Relaxed point defects in Zr3SiAl2 (Fddd)

Each is one defect in a periodic cell, named by the atoms that it adds and removes. Nearby atoms may have rearranged, and its site needn't be the most stable one. Unless it was free, the lattice is the bulk crystal's, which may come from another functional.

One Zr vacancy (Al24Si12Zr35), relaxed in r2SCAN:
71
Lattice="-8.2118 8.2051 0 0 -8.2051 10.2702 16.4236 -16.4103 20.5404" pbc="T T T"
Al -1.394 1.314 1.745
Si -4.107 4.098 1.771
Si -0.003 -0.018 3.363
Al -5.508 5.42 3.392
Zr -0.035 -2.691 4.037
Zr -5.444 2.665 4.028
Zr -2.742 -0.008 4.075
Zr -2.814 2.625 6.22
Al 2.699 -5.422 6.886
Al 0.023 -2.754 6.881
Si -2.733 -0.021 6.905
Si -1.372 -4.099 8.49
Al -4.158 -1.346 8.483
Al -6.818 1.333 8.508
Zr 4.14 -6.792 9.174
Zr 1.367 -4.091 9.217
Zr -1.398 -1.414 9.165
Zr -1.364 -4.108 11.322
Zr 4.103 -4.11 11.313
Zr 1.339 -6.794 11.364
Zr -4.079 -1.429 11.357
Zr 1.398 -1.442 11.371
Al 6.873 -9.55 12.03
Al 1.4 -9.539 12.046
Al 4.088 -6.885 12.029
Si 1.357 -4.107 12.047
Si 5.483 -8.214 13.642
Al -2.713 -5.442 13.642
Al 2.76 -5.439 13.65
Al -0.026 -2.797 13.716
Zr 5.409 -10.888 14.26
Zr 0.036 -5.57 14.269
Zr 5.5 -5.538 14.313
Zr 2.744 -8.212 14.358
Zr 8.212 -8.218 14.362
Zr 2.853 -10.882 16.513
Zr 5.477 -8.212 16.464
Zr 0.011 -8.127 16.46
Zr 2.71 -5.536 16.511
Al 8.126 -13.338 17.112
Al 5.733 -11.065 17.113
Al 10.746 -10.95 17.123
Si 8.245 -8.255 17.198
Si 2.745 -8.205 17.182
Si 4.13 -12.313 18.728
Al -1.338 -6.842 18.737
Al 1.359 -9.527 18.784
Al 6.842 -9.535 18.812
Al 4.13 -6.884 18.788
Si 9.585 -12.313 18.867
Zr 9.599 -14.971 19.426
Zr 4.119 -9.651 19.407
Zr 12.3 -12.311 19.476
Zr 9.566 -9.61 19.491
Zr 6.82 -12.335 19.568
Zr 6.815 -14.997 21.626
Zr 12.282 -14.992 21.645
Zr 9.574 -12.318 21.635
Zr 6.885 -9.65 21.646
Al 12.345 -17.745 22.275
Al 9.551 -15.101 22.293
Si 6.835 -12.33 22.346
Si 10.949 -16.424 23.895
Al 8.232 -13.657 23.933
Al 5.452 -10.985 23.922
Zr 10.939 -19.101 24.543
Zr 10.974 -16.376 26.719
Zr 13.643 -19.108 26.777
Zr 8.176 -13.746 26.782
Al 13.662 -21.85 27.436
Zr 15.091 -23.202 29.702

One Al vacancy (Al23Si12Zr36, net moment 1.1 μB), relaxed in r2SCAN:
71
Lattice="-8.2118 8.2051 0 0 -8.2051 10.2702 16.4236 -16.4103 20.5404" pbc="T T T"
Al -1.385 1.332 1.752
Al -5.475 5.434 3.384
Zr -0.039 -2.668 4.035
Zr -5.446 2.675 4.034
Zr -2.735 -0.012 4.081
Zr -2.762 2.685 6.224
Al 2.717 -5.433 6.883
Al 0.02 -2.763 6.893
Si -2.739 0.002 6.905
Si -1.369 -4.097 8.506
Si 4.108 -4.107 8.488
Al -4.127 -1.328 8.511
Al -6.814 1.33 8.511
Al -1.344 1.33 8.506
Zr 4.137 -6.783 9.171
Zr 1.372 -4.102 9.218
Zr -1.397 -1.423 9.21
Zr -1.343 -4.101 11.336
Zr 4.102 -4.121 11.301
Zr 1.349 -6.774 11.355
Zr 1.383 -1.454 11.385
Zr -4.041 -1.432 11.372
Al 1.41 -9.524 12.031
Al 4.087 -6.891 12.014
Si -4.1 -4.107 12.043
Si 1.378 -4.111 12.042
Al 6.906 -9.565 12.099
Si 0.013 -8.172 13.629
Si 5.483 -8.212 13.624
Al -2.707 -5.429 13.646
Al 2.774 -5.438 13.623
Zr 5.503 -10.883 14.322
Zr 10.802 -10.912 14.283
Zr 5.504 -5.541 14.319
Zr 0.053 -5.426 14.277
Zr 2.747 -8.201 14.365
Zr 8.195 -8.206 14.389
Zr 5.481 -8.208 16.448
Zr 2.77 -10.881 16.511
Zr 8.23 -10.861 16.494
Zr 0.001 -8.189 16.453
Zr 2.704 -5.521 16.48
Al 8.186 -13.618 17.146
Al 10.964 -10.977 17.146
Al 5.503 -10.978 17.164
Si 2.737 -8.202 17.188
Si 9.576 -12.3 18.763
Al 1.341 -9.526 18.794
Al 6.821 -9.533 18.798
Al 4.13 -6.878 18.791
Zr 9.607 -14.98 19.438
Zr 4.073 -9.637 19.441
Zr 9.554 -9.626 19.444
Zr 6.844 -12.307 19.494
Zr 6.813 -15.012 21.635
Zr 12.289 -14.993 21.645
Zr 9.579 -12.304 21.595
Zr 6.872 -9.633 21.656
Al 12.326 -17.753 22.296
Al 9.551 -15.093 22.296
Si 6.831 -12.32 22.322
Si 10.931 -16.425 23.898
Al 8.233 -13.64 23.922
Al 5.408 -11 23.928
Zr 10.939 -16.414 26.718
Zr 13.712 -19.09 26.779
Zr 8.181 -13.727 26.778
Al 13.662 -21.839 27.44
Si 8.21 -16.405 27.465
Zr 15.091 -23.184 29.715
Zr 12.319 -20.509 29.761

One Si vacancy (Al24Si11Zr36, net moment 1.1 μB), relaxed in r2SCAN:
71
Lattice="-8.2118 8.2051 0 0 -8.2051 10.2702 16.4236 -16.4103 20.5404" pbc="T T T"
Al -1.356 1.271 1.803
Si -4.106 4.103 1.765
Al -5.51 5.443 3.358
Zr -0.024 -2.629 4.048
Zr -5.432 2.688 4.041
Zr -2.768 0.018 4.114
Zr 0 0 6.238
Zr -2.764 2.671 6.216
Al 2.715 -5.423 6.893
Al 0.028 -2.775 6.894
Si -2.739 0.003 6.927
Si -1.369 -4.108 8.49
Si 4.106 -4.103 8.503
Al -4.134 -1.329 8.513
Al -6.824 1.325 8.5
Al -1.352 1.335 8.53
Zr 4.123 -6.781 9.177
Zr 1.365 -4.111 9.224
Zr -1.397 -1.424 9.168
Zr 1.359 -6.759 11.335
Zr -1.373 -4.137 11.314
Zr 4.106 -4.103 11.327
Zr -4.102 -1.431 11.363
Zr 1.387 -1.417 11.382
Al 6.848 -9.557 12.021
Al 4.09 -6.884 12.028
Si 1.366 -4.101 12.046
Al 1.356 -9.477 12.073
Si 5.477 -8.213 13.626
Al -2.702 -5.443 13.629
Al 2.75 -5.449 13.644
Al -0.037 -2.801 13.651
Zr 5.432 -10.893 14.311
Zr 8.212 -8.205 14.339
Zr 0.024 -5.576 14.319
Zr 5.509 -5.525 14.302
Zr 2.768 -8.223 14.384
Zr 2.764 -10.876 16.486
Zr 8.24 -10.887 16.503
Zr 5.472 -8.209 16.453
Zr 2.7 -5.537 16.501
Al 8.184 -13.636 17.164
Al 5.496 -10.987 17.163
Al 10.974 -10.98 17.156
Si 2.739 -8.209 17.197
Si 8.212 -8.205 17.164
Si 9.581 -12.302 18.76
Al 1.352 -9.54 18.8
Al 6.824 -9.53 18.77
Al 4.134 -6.876 18.783
Zr 9.609 -14.986 19.438
Zr 4.089 -9.629 19.447
Zr 6.847 -12.299 19.495
Zr 12.318 -12.308 19.488
Zr 9.551 -9.626 19.466
Zr 12.314 -14.979 21.633
Zr 9.584 -12.274 21.584
Zr 6.853 -9.651 21.605
Zr 6.825 -14.993 21.653
Al 12.334 -17.731 22.299
Al 9.575 -15.058 22.291
Si 6.846 -12.309 22.316
Si 10.947 -16.403 23.896
Al 8.249 -13.61 23.921
Al 5.462 -10.961 23.914
Zr 10.914 -19.09 24.572
Zr 10.952 -16.406 26.723
Zr 13.723 -19.079 26.771
Zr 8.183 -13.729 26.774
Al 13.662 -21.84 27.426
Zr 15.084 -23.194 29.736
